Relaxed point defects in Zn2Mo3O8 (P63mc)

Each is one defect in a periodic cell, named by the atoms that it adds and removes. Nearby atoms may have rearranged, and its site needn't be the most stable one. Unless it was free, the lattice is the bulk crystal's, which may come from another functional.

O in place of one Mo atom (Mo17O49Zn12, charge -2), loosely relaxed in r2SCAN:
78
Lattice="0 0 9.9278 8.6424 4.9897 0 0 9.9794 0" pbc="T T T"
Zn 0.085 6.674 0.148
Zn 5.795 6.574 0.153
Zn 2.894 11.634 0.254
O 5.274 8.179 1.117
O 7.083 11.302 1.123
O 2.918 3.318 1.321
O 1.414 5.777 1.31
O 4.29 5.802 1.277
O 7.227 5.863 1.314
O 1.461 10.78 1.315
O 8.64 13.34 1.28
O 0.18 3.221 1.442
O 5.723 3.375 1.439
O 2.819 8.327 1.438
O 4.344 10.795 1.497
Mo 0.006 1.496 2.537
Mo 1.583 4.236 2.535
Mo 4.138 4.279 2.454
Mo 7.391 4.31 2.468
Mo 2.838 6.409 2.466
Mo 4.617 9.083 2.474
Mo 1.246 9.245 2.455
O 6.492 9.557 2.484
Mo 5.958 11.416 2.468
O 1.506 2.454 3.591
O 4.514 2.678 3.586
O 5.801 4.897 3.619
O 1.541 7.493 3.624
O 4.277 7.534 3.625
O 2.818 9.72 3.583
O 7.134 12.485 3.631
O 0.23 4.825 3.757
O 7.455 7.365 3.756
O 2.924 4.998 3.897
O 0.015 9.936 3.899
O 5.072 10.376 3.948
Zn 0.045 6.568 4.449
Zn 5.857 6.651 4.449
Zn 3.107 11.512 4.357
Zn 8.619 8.327 5.047
Zn 5.76 3.343 5.1
Zn 2.859 8.306 5.102
O 0.023 1.678 6.297
O 1.438 4.129 6.295
O 4.328 4.138 6.289
O 7.219 4.173 6.258
O 2.875 6.628 6.258
O 4.317 9.14 6.289
O 1.459 9.151 6.29
O 7.185 9.156 6.271
O 5.766 11.648 6.293
O 5.762 6.648 6.397
O 0.003 6.653 6.397
O 2.906 11.627 6.375
Mo 1.277 0.738 7.447
Mo 2.881 3.514 7.443
Mo 1.625 5.697 7.434
Mo 4.139 5.706 7.433
Mo 7.4 5.722 7.435
Mo 0.007 8.532 7.431
Mo 5.765 8.519 7.444
Mo 4.507 10.702 7.446
Mo 7.028 10.703 7.448
O 4.396 7.412 8.519
O 7.303 12.441 8.523
O 1.545 2.433 8.579
O 0.001 5.093 8.583
O 5.769 5.087 8.576
O 1.358 7.427 8.579
O 7.108 7.428 8.588
O 2.898 10.097 8.606
O 4.226 12.398 8.607
O 0.004 0.002 8.847
O 2.88 4.981 8.846
O 5.764 9.974 8.858
Zn 2.928 8.309 9.443
Zn 5.787 13.273 9.442
Zn 8.636 8.321 9.51

O in place of one Mo atom (Mo17O49Zn12, charge -4), loosely relaxed in r2SCAN:
78
Lattice="0 0 9.9278 8.6424 4.9897 0 0 9.9794 0" pbc="T T T"
Zn 0.009 6.594 0.21
Zn 5.816 6.683 0.215
Zn 2.837 1.688 0.254
O 5.352 8.328 1.121
O 6.983 11.18 1.096
O 4.307 5.857 1.244
O 8.604 13.299 1.243
O 2.925 3.363 1.28
O 1.421 5.778 1.32
O 7.229 5.858 1.32
O 1.428 10.751 1.274
O 5.751 3.429 1.401
O 2.8 8.278 1.407
O 4.233 10.865 1.433
O 0.193 3.215 1.452
Mo 4.172 4.314 2.42
Mo 1.229 9.199 2.42
Mo 5.839 11.34 2.449
Mo 0.019 1.456 2.537
Mo 1.627 4.245 2.538
Mo 7.38 4.271 2.467
Mo 2.872 6.438 2.471
Mo 4.606 9.23 2.456
O 6.502 9.573 2.949
O 4.514 2.758 3.547
O 1.545 2.43 3.576
O 5.819 4.933 3.604
O 1.513 7.459 3.606
O 2.745 9.675 3.55
O 7.13 12.497 3.645
O 4.259 7.529 3.652
O 0.324 4.808 3.805
O 7.512 7.291 3.802
O 2.969 5.003 3.887
O 0.031 9.894 3.886
O 4.843 10.501 4.074
Zn 3.117 11.504 4.338
Zn 5.831 6.711 4.406
Zn 8.623 11.545 4.405
Zn 2.887 8.291 5.049
Zn 8.616 8.325 5.037
Zn 5.782 13.304 5.045
O 0.036 1.676 6.31
O 1.446 4.118 6.31
O 4.342 4.135 6.275
O 2.885 6.624 6.257
O 1.472 9.14 6.278
O 4.32 9.126 6.296
O 7.196 9.148 6.267
O 5.778 11.648 6.293
O 7.229 14.148 6.251
O 0.018 6.639 6.392
O 5.78 6.642 6.393
O 2.903 11.629 6.388
Mo 2.902 3.514 7.44
Mo 1.641 5.697 7.436
Mo 4.158 5.701 7.431
Mo 7.406 5.707 7.435
Mo 0.02 8.517 7.427
Mo 5.772 8.512 7.436
Mo 1.288 10.7 7.443
Mo 4.512 10.699 7.438
Mo 7.037 10.7 7.437
O 4.408 7.408 8.519
O 7.309 12.437 8.509
O 1.558 2.426 8.587
O 0.011 5.086 8.589
O 5.784 5.087 8.56
O 1.361 7.413 8.567
O 7.12 7.423 8.594
O 2.903 10.078 8.583
O 4.247 12.404 8.58
O 2.902 4.979 8.846
O 0.015 9.962 8.844
O 5.77 9.972 8.841
Zn 2.932 8.299 9.446
Zn 5.804 13.267 9.446
Zn 8.641 8.317 9.53

O in place of one Mo atom (Mo17O49Zn12, charge -1, atomic moments summing to 0.9 μB), loosely relaxed in r2SCAN:
78
Lattice="0 0 9.9278 8.6424 4.9897 0 0 9.9794 0" pbc="T T T"
Zn 5.765 6.572 0.127
Zn 0.081 6.661 0.136
Zn 2.897 11.624 0.245
O 5.289 8.17 1.137
O 7.071 11.325 1.108
O 2.911 3.309 1.322
O 1.409 5.774 1.314
O 4.288 5.798 1.28
O 7.215 5.883 1.308
O 8.64 13.33 1.301
O 0.174 3.192 1.431
O 5.731 3.397 1.437
O 2.816 8.31 1.434
O 1.479 10.751 1.387
O 4.348 10.786 1.506
Mo 7.386 4.333 2.444
Mo 1.586 4.242 2.54
Mo 4.129 4.269 2.45
Mo 2.839 6.404 2.459
Mo 4.637 9.085 2.48
Mo 1.279 9.218 2.453
O 6.507 9.579 2.47
Mo 5.967 11.431 2.468
Mo 8.581 6.576 2.562
O 1.487 2.453 3.58
O 4.518 2.679 3.588
O 5.82 4.9 3.595
O 1.533 7.494 3.605
O 4.268 7.535 3.622
O 2.832 9.714 3.586
O 7.146 12.508 3.611
O 0.214 4.802 3.762
O 7.421 7.345 3.764
O 2.918 4.996 3.896
O 0.084 9.966 3.865
O 5.092 10.378 3.946
Zn 0.043 6.557 4.448
Zn 3.106 11.51 4.362
Zn 5.794 6.62 4.475
Zn 5.758 3.328 5.114
Zn 2.871 8.312 5.118
Zn 8.627 8.344 5.1
O 7.224 4.177 6.242
O 0.023 1.678 6.287
O 1.446 4.129 6.303
O 4.33 4.14 6.288
O 2.879 6.628 6.258
O 4.316 9.14 6.296
O 1.462 9.152 6.287
O 7.179 9.155 6.269
O 5.765 11.645 6.291
O 5.76 6.649 6.399
O 0.005 6.651 6.391
O 2.907 11.628 6.374
Mo 1.276 0.738 7.443
Mo 2.888 3.514 7.449
Mo 1.63 5.699 7.436
Mo 4.138 5.704 7.436
Mo 7.401 5.72 7.432
Mo 0.006 8.532 7.423
Mo 5.764 8.522 7.449
Mo 4.508 10.704 7.45
Mo 7.027 10.704 7.447
O 4.4 7.41 8.53
O 7.306 12.442 8.516
O 1.55 2.427 8.589
O 0.002 5.094 8.584
O 5.773 5.085 8.573
O 1.353 7.425 8.578
O 7.108 7.426 8.583
O 2.893 10.103 8.618
O 4.227 12.397 8.612
O 0.004 9.978 8.844
O 2.883 4.982 8.85
O 5.768 9.976 8.861
Zn 2.917 8.307 9.429
Zn 5.793 13.267 9.435
Zn 8.637 8.316 9.478

O in place of one Mo atom (Mo17O49Zn12, charge -3, atomic moments summing to 0.9 μB), loosely relaxed in r2SCAN:
78
Lattice="0 0 9.9278 8.6424 4.9897 0 0 9.9794 0" pbc="T T T"
Zn 2.859 1.676 0.245
Zn 0.048 6.63 0.186
Zn 5.807 6.619 0.185
O 5.313 8.263 1.101
O 7.012 11.24 1.094
O 2.922 3.342 1.306
O 1.414 5.777 1.322
O 4.295 5.836 1.26
O 7.228 5.864 1.324
O 1.443 10.766 1.296
O 8.618 13.318 1.264
O 0.193 3.216 1.449
O 5.737 3.411 1.424
O 2.804 8.297 1.424
O 4.27 10.834 1.461
Mo 4.15 4.307 2.442
Mo 1.23 9.223 2.442
Mo 4.599 9.163 2.441
Mo 5.878 11.396 2.442
Mo 0.014 1.476 2.543
Mo 1.606 4.241 2.544
Mo 7.386 4.292 2.473
Mo 2.854 6.426 2.474
O 6.522 9.549 2.676
O 1.526 2.442 3.589
O 4.505 2.718 3.569
O 5.805 4.917 3.617
O 1.524 7.482 3.62
O 4.264 7.538 3.632
O 2.78 9.705 3.568
O 7.127 12.495 3.634
O 0.272 4.82 3.788
O 7.48 7.331 3.785
O 2.944 5.006 3.901
O 0.02 9.917 3.9
O 4.978 10.431 3.995
Zn 3.13 11.496 4.346
Zn 0.003 6.572 4.427
Zn 5.831 6.687 4.428
Zn 8.629 8.319 5.043
Zn 2.879 8.3 5.072
Zn 5.773 13.311 5.072
O 0.032 1.673 6.303
O 1.445 4.122 6.303
O 4.338 4.136 6.286
O 2.882 6.626 6.26
O 1.467 9.141 6.286
O 4.321 9.133 6.291
O 7.192 9.15 6.267
O 5.773 11.646 6.292
O 7.224 14.147 6.258
O 0.012 6.644 6.398
O 5.772 6.644 6.398
O 2.911 11.624 6.379
Mo 2.894 3.512 7.441
Mo 1.635 5.695 7.436
Mo 4.15 5.702 7.434
Mo 7.406 5.713 7.435
Mo 0.015 8.522 7.431
Mo 5.772 8.517 7.441
Mo 1.286 10.705 7.444
Mo 4.515 10.697 7.442
Mo 7.033 10.697 7.443
O 4.404 7.411 8.518
O 7.305 12.436 8.514
O 1.554 2.427 8.582
O 0.006 5.086 8.584
O 5.779 5.093 8.578
O 1.356 7.414 8.58
O 7.119 7.427 8.586
O 2.904 10.084 8.593
O 4.239 12.399 8.595
O 2.892 4.977 8.847
O 0.013 9.971 8.845
O 5.77 9.971 8.852
Zn 2.93 8.3 9.445
Zn 5.801 13.267 9.446
Zn 8.64 8.316 9.524

Zn in place of one O atom (Mo18O47Zn13, charge +2), loosely relaxed in r2SCAN:
78
Lattice="0 0 9.9278 8.6424 4.9897 0 0 9.9794 0" pbc="T T T"
Zn 5.79 6.636 0.186
Zn 0.001 6.675 0.186
Zn 2.858 11.628 0.184
O 2.873 3.32 1.313
O 1.441 5.828 1.316
O 4.33 5.812 1.312
O 7.24 5.797 1.347
O 5.772 8.307 1.316
O 0.002 8.351 1.347
O 4.314 10.803 1.313
O 7.2 10.816 1.313
O 0.001 3.322 1.416
O 2.88 8.314 1.415
O 1.41 10.789 1.351
O 5.764 13.303 1.415
Mo 0.001 1.488 2.515
Mo 1.622 4.267 2.467
Mo 4.133 4.256 2.465
Mo 2.889 6.436 2.466
Mo 1.29 9.231 2.514
Mo 4.509 9.245 2.466
Mo 7.021 9.257 2.465
Mo 5.754 11.425 2.466
Mo 7.351 14.219 2.516
O 1.33 2.548 3.633
O 0 4.864 3.612
O 5.771 4.864 3.633
O 4.216 7.542 3.612
O 7.315 7.535 3.636
O 1.544 7.551 3.636
O 2.875 9.852 3.633
O 4.429 12.533 3.614
O 7.101 12.539 3.632
O 2.882 4.987 3.876
O 5.762 9.976 3.877
Zn 0.001 6.615 4.455
Zn 5.734 6.666 4.455
Zn 2.909 11.655 4.453
Zn 0.001 9.973 4.812
Zn 5.701 3.29 5.137
Zn 2.94 8.279 5.137
Zn 8.641 8.383 5.138
O 0 1.587 6.175
O 7.268 4.195 6.174
O 1.372 9.186 6.173
O 1.44 4.158 6.29
O 4.32 4.156 6.29
O 2.881 6.651 6.291
O 4.321 9.146 6.289
O 7.202 9.148 6.292
O 5.761 11.641 6.29
O 2.875 1.659 6.398
O 5.767 6.648 6.4
O 0 6.658 6.4
Mo 2.884 3.536 7.444
Mo 1.621 5.712 7.444
Mo 4.138 5.717 7.447
Mo 5.759 8.525 7.445
Mo 4.505 10.707 7.443
Mo 7.021 10.702 7.447
Mo 1.277 0.737 7.484
Mo 7.367 5.726 7.481
Mo 0 8.503 7.483
O 1.503 2.427 8.561
O 0 5.149 8.607
O 5.787 5.073 8.556
O 4.46 7.403 8.606
O 7.139 7.417 8.561
O 1.351 7.462 8.562
O 2.854 10.065 8.561
O 4.182 12.392 8.604
O 7.288 12.453 8.556
O 2.88 4.987 8.857
O -0.001 9.977 8.877
O 5.759 9.978 8.857
Zn 0.001 3.362 9.418
Zn 2.914 8.297 9.417
Zn 5.728 13.285 9.418

Zn in place of one O atom (Mo18O47Zn13, charge +4), loosely relaxed in r2SCAN:
78
Lattice="0 0 9.9278 8.6424 4.9897 0 0 9.9794 0" pbc="T T T"
Zn 5.732 6.689 0.088
Zn 8.575 11.689 0.09
Zn 2.825 1.639 0.2
O 4.311 5.821 1.232
O 7.152 5.768 1.243
O 1.443 5.888 1.192
O 2.802 3.304 1.347
O 5.774 8.295 1.318
O 4.305 10.8 1.295
O 7.197 10.8 1.333
O 8.639 13.296 1.291
O 1.413 0.884 1.42
O 5.715 3.302 1.42
O 2.863 8.332 1.403
O 8.599 8.325 1.421
Mo 1.553 4.427 2.302
Mo 4.129 4.315 2.388
Mo 8.472 6.374 2.398
Mo 2.907 6.51 2.446
Mo 4.472 9.234 2.43
Mo 5.737 11.417 2.444
Mo 1.214 9.234 2.475
Mo 6.997 9.238 2.469
Mo 7.343 14.164 2.466
O 0.081 4.737 3.645
O 5.697 4.848 3.579
O 1.506 7.511 3.572
O 4.229 7.498 3.576
O 2.888 9.771 3.618
O 7.079 12.489 3.612
O 4.319 2.549 3.716
O 7.387 7.519 3.656
O 2.808 4.994 3.812
O 8.564 4.994 3.855
O 5.708 9.979 3.889
Zn 5.757 6.621 4.46
Zn 8.641 11.597 4.451
Zn 3.934 10.848 4.844
Zn 2.985 3.43 4.974
Zn 2.788 8.233 5.133
Zn 5.892 13.328 5.131
Zn 8.477 8.365 5.234
O 1.497 4.12 6.234
O 4.301 4.162 6.308
O 7.204 4.209 6.263
O 2.858 6.625 6.266
O 8.64 6.698 6.259
O 1.43 9.184 6.263
O 4.267 9.247 6.26
O 7.114 9.212 6.285
O 5.692 11.664 6.279
O 2.885 1.741 6.368
O 5.723 6.694 6.388
O 8.616 11.653 6.377
Mo 1.243 0.763 7.417
Mo 1.583 5.734 7.443
Mo 7.369 5.764 7.42
Mo 5.696 8.566 7.444
Mo 8.638 13.556 7.415
Mo 4.123 5.752 7.463
Mo 6.981 10.759 7.451
Mo 2.863 3.554 7.61
Mo 4.472 10.761 7.553
O 1.317 7.438 8.54
O 8.612 10.103 8.532
O 1.505 2.476 8.612
O 5.747 5.142 8.555
O 4.368 7.469 8.551
O 7.052 7.468 8.552
O 2.843 10.147 8.615
O 7.29 12.451 8.565
O 4.218 2.49 8.668
O 8.636 5.03 8.826
O 2.84 5.082 8.9
O 5.759 9.992 8.888
Zn 5.79 3.391 9.411
Zn 2.823 8.34 9.39
Zn 8.574 8.344 9.392

Zn in place of one O atom (Mo18O47Zn13, charge -2, atomic moments summing to 1.8 μB), loosely relaxed in r2SCAN:
78
Lattice="0 0 9.9278 8.6424 4.9897 0 0 9.9794 0" pbc="T T T"
Zn 5.778 6.643 0.177
Zn 0.001 6.668 0.177
Zn 2.869 11.634 0.176
O 2.863 3.332 1.311
O 1.454 5.832 1.315
O 4.326 5.801 1.311
O 5.78 8.318 1.314
O 4.319 10.789 1.312
O 7.188 10.821 1.312
O 0.001 3.416 1.411
O 7.153 5.847 1.38
O 0 8.257 1.379
O 2.962 8.267 1.411
O 1.49 10.837 1.374
O 5.683 13.258 1.411
Mo 0.002 1.488 2.467
Mo 1.622 4.276 2.486
Mo 4.126 4.254 2.484
Mo 2.897 6.432 2.485
Mo 1.294 9.231 2.467
Mo 4.517 9.241 2.485
Mo 7.021 9.267 2.484
Mo 5.748 11.424 2.484
Mo 7.353 14.222 2.468
O 0 4.906 3.618
O 4.252 7.523 3.618
O 4.391 12.513 3.618
O 1.349 2.616 3.651
O 5.702 4.842 3.654
O 1.597 7.501 3.654
O 7.298 7.607 3.655
O 2.944 9.836 3.651
O 7.047 12.493 3.654
O 2.882 4.986 3.903
O 5.762 9.978 3.902
Zn 5.781 6.639 4.451
Zn 0 6.672 4.451
Zn 2.864 11.631 4.453
Zn 0 9.978 4.645
Zn 0 3.33 5.139
Zn 2.886 8.311 5.14
Zn 5.755 13.3 5.14
O 0 1.521 6.055
O 1.32 9.215 6.055
O 7.319 14.202 6.058
O 4.321 4.147 6.296
O 1.434 4.161 6.291
O 2.89 6.654 6.294
O 4.323 9.136 6.292
O 7.21 9.151 6.294
O 5.754 11.643 6.295
O 5.762 6.65 6.407
O 0 6.65 6.406
O 2.881 11.64 6.407
Mo 2.869 3.533 7.459
Mo 1.627 5.723 7.457
Mo 4.146 5.705 7.459
Mo 7.405 5.701 7.464
Mo 5.773 8.522 7.457
Mo 1.236 10.691 7.466
Mo 4.497 10.694 7.458
Mo 7.017 10.713 7.459
Mo 8.642 13.538 7.465
O 1.548 2.458 8.603
O 5.738 5.103 8.613
O 1.355 7.403 8.607
O 4.418 7.425 8.575
O 7.091 7.447 8.609
O 2.906 10.088 8.602
O 8.641 10.09 8.577
O 4.221 12.414 8.584
O 7.289 12.394 8.611
O 2.879 4.987 8.87
O 0 9.977 8.897
O 5.761 9.975 8.87
Zn 0 3.326 9.419
Zn 2.883 8.313 9.419
Zn 5.76 13.304 9.418

Zn in place of one O atom (Mo18O47Zn13, charge -4), loosely relaxed in r2SCAN:
78
Lattice="0 0 9.9278 8.6424 4.9897 0 0 9.9794 0" pbc="T T T"
Zn 2.837 1.667 0.203
Zn 5.812 6.683 0.165
Zn 0.085 6.561 0.276
O 2.849 3.347 1.218
O 4.302 5.879 1.156
O 1.365 10.72 1.156
O 7.206 5.812 1.314
O 5.752 8.362 1.28
O 4.292 10.828 1.335
O 7.157 10.832 1.314
O 8.601 13.285 1.288
O 5.758 3.33 1.437
O 2.886 8.343 1.381
O 8.573 8.31 1.412
O 1.415 5.71 1.503
Mo 4.104 4.317 2.437
Mo 2.958 6.458 2.376
Mo 0.066 1.551 2.482
Mo 7.385 4.278 2.468
Mo 1.22 9.248 2.451
Mo 4.504 9.253 2.471
Mo 6.999 9.27 2.52
Mo 5.733 11.449 2.503
Mo 1.53 3.89 2.643
O 5.778 4.879 3.631
O 1.551 7.563 3.62
O 4.238 7.564 3.61
O 7.217 7.552 3.598
O 2.89 9.815 3.621
O 7.134 12.519 3.63
Zn 2.422 1.649 3.695
O 8.554 9.834 3.662
O 4.446 12.533 3.66
O 2.829 5.104 3.829
O 0.008 0.027 3.888
O 5.727 9.986 3.914
Zn 0.059 6.636 4.441
Zn 5.725 6.632 4.463
Zn 0.023 3.24 5.036
Zn 2.805 3.515 4.974
Zn 2.863 8.285 5.118
Zn 5.811 13.295 5.107
O 4.247 4.139 6.181
O 2.872 6.594 6.185
O 1.427 4.162 6.285
O 8.634 6.665 6.292
O 7.214 9.139 6.279
O 1.46 9.171 6.295
O 4.309 9.176 6.267
O 5.789 11.652 6.274
O 7.225 14.141 6.253
O 0.007 6.661 6.404
O 5.759 6.656 6.401
O 2.87 1.719 6.501
Mo 7.373 5.701 7.448
Mo 5.75 8.544 7.43
Mo 4.503 10.743 7.446
Mo 7.032 10.704 7.448
Mo 1.258 0.751 7.461
Mo 1.651 5.737 7.505
Mo 4.112 5.721 7.483
Mo 0.005 8.532 7.455
Mo 2.879 3.563 7.63
O 5.798 5.086 8.576
O 7.094 7.433 8.591
O 1.319 7.461 8.638
O 4.432 7.47 8.573
O 2.882 10.102 8.585
O 4.277 12.392 8.648
O 7.294 12.428 8.552
O 1.487 2.414 8.664
O 8.612 10.126 8.658
O 5.755 9.987 8.849
O 8.625 4.987 8.857
O 2.889 5.086 8.96
Zn 2.89 8.331 9.394
Zn 8.614 8.338 9.426
Zn 5.802 13.311 9.446

Zn in place of one O atom (Mo18O47Zn13, charge +3, atomic moments summing to 0.6 μB), loosely relaxed in r2SCAN:
78
Lattice="0 0 9.9278 8.6424 4.9897 0 0 9.9794 0" pbc="T T T"
Zn 5.744 6.674 0.116
Zn 8.609 11.685 0.126
Zn 2.835 1.667 0.189
O 2.844 3.322 1.343
O 4.308 5.819 1.261
O 7.192 5.817 1.28
O 1.433 5.862 1.259
O 0.011 8.338 1.303
O 5.782 8.311 1.302
O 4.315 10.818 1.289
O 7.199 10.819 1.314
O 1.436 0.883 1.387
O 5.742 3.326 1.424
O 2.872 8.328 1.406
O 8.619 8.334 1.429
Mo 1.583 4.342 2.398
Mo 4.145 4.306 2.427
Mo 8.554 6.421 2.438
Mo 4.488 9.242 2.42
Mo 5.753 11.439 2.44
Mo 2.885 6.484 2.455
Mo 1.242 9.262 2.481
Mo 7.01 9.261 2.466
Mo 7.373 14.216 2.477
O 0.027 4.82 3.636
O 5.731 4.878 3.586
O 1.518 7.53 3.589
O 4.226 7.522 3.57
O 7.357 7.547 3.643
O 2.909 9.799 3.615
O 7.083 12.524 3.602
O 4.373 2.555 3.723
O 2.875 5.028 3.868
O 8.605 5.009 3.877
O 5.721 9.993 3.882
Zn 5.753 6.65 4.446
Zn 8.625 11.64 4.45
Zn 2.645 3.202 4.804
Zn 3.988 10.857 4.839
Zn 5.806 3.384 5.136
Zn 2.789 8.236 5.121
Zn 8.487 8.353 5.174
O 1.447 4.131 6.257
O 4.238 4.154 6.252
O 7.187 4.191 6.263
O 2.841 6.635 6.273
O 8.627 6.69 6.264
O 1.423 9.169 6.271
O 4.274 9.229 6.251
O 7.127 9.193 6.29
O 5.694 11.649 6.274
O 2.866 1.724 6.351
O 5.723 6.683 6.379
O 8.609 11.652 6.386
Mo 1.229 0.753 7.42
Mo 1.578 5.732 7.446
Mo 4.117 5.73 7.438
Mo 7.361 5.751 7.42
Mo 5.7 8.551 7.443
Mo 8.623 13.545 7.421
Mo 4.471 10.743 7.548
Mo 6.98 10.744 7.453
Mo 2.863 3.55 7.552
O 5.735 5.129 8.547
O 4.375 7.451 8.547
O 8.606 10.102 8.55
O 1.512 2.457 8.605
O 4.218 2.482 8.634
O 1.308 7.432 8.56
O 7.054 7.453 8.56
O 2.846 10.127 8.602
O 7.281 12.441 8.567
O 8.621 5.021 8.83
O 2.849 5.051 8.88
O 5.752 9.979 8.887
Zn 5.778 3.38 9.418
Zn 2.834 8.325 9.394
Zn 8.587 8.335 9.402

Zn in place of one O atom (Mo18O47Zn13, charge -1, atomic moments summing to 0.9 μB), loosely relaxed in r2SCAN:
78
Lattice="0 0 9.9278 8.6424 4.9897 0 0 9.9794 0" pbc="T T T"
Zn 5.78 6.64 0.162
Zn 0 6.673 0.162
Zn 2.853 11.624 0.171
O 2.869 3.324 1.314
O 1.445 5.828 1.319
O 4.333 5.804 1.319
O 7.2 5.793 1.317
O 5.775 8.313 1.321
O 4.318 10.801 1.314
O 7.196 10.826 1.316
O 8.614 13.298 1.343
O 1.459 0.849 1.405
O 5.728 3.308 1.415
O 2.936 8.275 1.413
O 8.635 8.38 1.412
Mo 4.128 4.248 2.474
Mo 1.617 4.267 2.48
Mo 7.352 4.254 2.51
Mo 2.893 6.432 2.479
Mo 8.604 6.483 2.47
Mo 1.276 9.208 2.463
Mo 4.506 9.245 2.481
Mo 7.02 9.27 2.476
Mo 5.748 11.431 2.475
O 1.329 2.578 3.635
O 5.746 4.862 3.64
O 1.581 7.506 3.643
O 4.238 7.529 3.617
O 7.292 7.586 3.643
O 2.909 9.841 3.633
O 8.641 9.88 3.619
O 4.412 12.525 3.625
O 7.085 12.527 3.639
O 2.882 4.979 3.893
O 5.759 9.985 3.892
Zn 0.008 6.652 4.464
Zn 5.76 6.659 4.47
Zn 2.875 11.636 4.457
Zn 0.018 9.987 4.697
Zn 2.894 8.305 5.148
Zn 0 3.343 5.151
Zn 5.744 13.292 5.16
O 7.324 14.202 6.045
O 0.007 1.529 6.055
O 1.33 9.214 6.055
O 1.438 4.16 6.293
O 4.319 4.151 6.295
O 2.89 6.652 6.297
O 4.324 9.138 6.295
O 7.206 9.15 6.294
O 5.757 11.638 6.295
O 5.768 6.647 6.411
O 0.002 6.655 6.409
O 2.879 11.638 6.406
Mo 2.873 3.53 7.462
Mo 1.627 5.722 7.46
Mo 4.147 5.707 7.463
Mo 7.415 5.697 7.469
Mo 5.772 8.521 7.46
Mo 0.003 8.556 7.47
Mo 1.233 10.687 7.476
Mo 4.497 10.697 7.461
Mo 7.02 10.712 7.462
O 1.548 2.45 8.607
O 0 5.1 8.58
O 5.745 5.102 8.607
O 1.351 7.407 8.608
O 4.421 7.423 8.582
O 7.094 7.44 8.607
O 2.899 10.091 8.609
O 4.222 12.414 8.587
O 7.294 12.399 8.607
O 2.882 4.986 8.872
O 0.001 9.976 8.906
O 5.763 9.976 8.872
Zn -0.001 3.327 9.41
Zn 2.884 8.311 9.411
Zn 5.762 13.304 9.41

Zn in place of one Mo atom (Mo17O48Zn13, charge -2), loosely relaxed in r2SCAN:
78
Lattice="0 0 9.9278 8.6424 4.9897 0 0 9.9794 0" pbc="T T T"
Zn 2.791 1.715 0.16
Zn 5.78 6.77 0.257
Zn 8.553 11.568 0.255
O 4.238 10.862 1.174
O 2.915 3.365 1.297
O 1.443 5.813 1.341
O 4.321 5.843 1.296
O 7.208 5.822 1.34
O 1.424 10.762 1.291
O 8.621 13.292 1.294
O 0.163 3.231 1.406
O 5.748 3.354 1.407
O 2.851 8.313 1.408
O 5.704 8.385 1.399
O 7.118 10.828 1.404
Mo 4.469 9.355 2.405
Mo 5.658 11.413 2.403
Mo 0.026 1.42 2.503
Mo 1.657 4.257 2.505
Mo 4.166 4.293 2.474
Mo 2.902 6.457 2.487
Zn 7.311 9.08 2.491
Mo 1.244 9.214 2.473
Mo 7.382 14.216 2.487
O 1.413 2.509 3.59
O 4.408 2.571 3.623
O 5.764 4.899 3.618
O 1.519 7.527 3.623
O 4.191 7.556 3.638
O 2.861 9.867 3.616
O 7.074 12.55 3.641
O 0.17 4.839 3.712
O 7.416 7.411 3.711
O 5.846 9.93 3.717
O 2.931 5.007 3.903
O 0.009 9.926 3.903
Zn 5.77 6.715 4.409
Zn 8.59 11.602 4.409
Zn 2.907 11.627 4.455
Zn 2.883 8.312 5.089
Zn 8.623 8.325 5.089
Zn 5.767 13.301 5.089
O 1.428 4.155 6.298
O 4.316 4.171 6.272
O 7.188 4.164 6.285
O 2.867 6.66 6.288
O 8.638 6.662 6.299
O 1.427 9.144 6.274
O 4.322 9.157 6.263
O 7.193 9.15 6.288
O 5.752 11.632 6.262
O 2.874 1.666 6.397
O 5.752 6.661 6.392
O 8.63 11.643 6.393
Mo 2.883 3.546 7.436
Mo 1.612 5.723 7.447
Mo 4.138 5.726 7.45
Mo 7.37 5.719 7.446
Mo 5.749 8.534 7.443
Mo 1.251 10.698 7.439
Mo 4.496 10.708 7.443
Mo 7.006 10.709 7.445
Mo 8.631 13.509 7.447
O 1.536 2.438 8.576
O 4.22 2.451 8.555
O 5.752 5.117 8.578
O 1.321 7.422 8.584
O 4.41 7.435 8.587
O 7.086 7.431 8.606
O 2.867 10.085 8.556
O 8.629 10.103 8.605
O 7.284 12.42 8.58
O 2.877 4.992 8.855
O 8.634 4.987 8.854
O 5.748 9.984 8.854
Zn 5.748 3.34 9.416
Zn 2.86 8.319 9.416
Zn 8.632 8.32 9.441
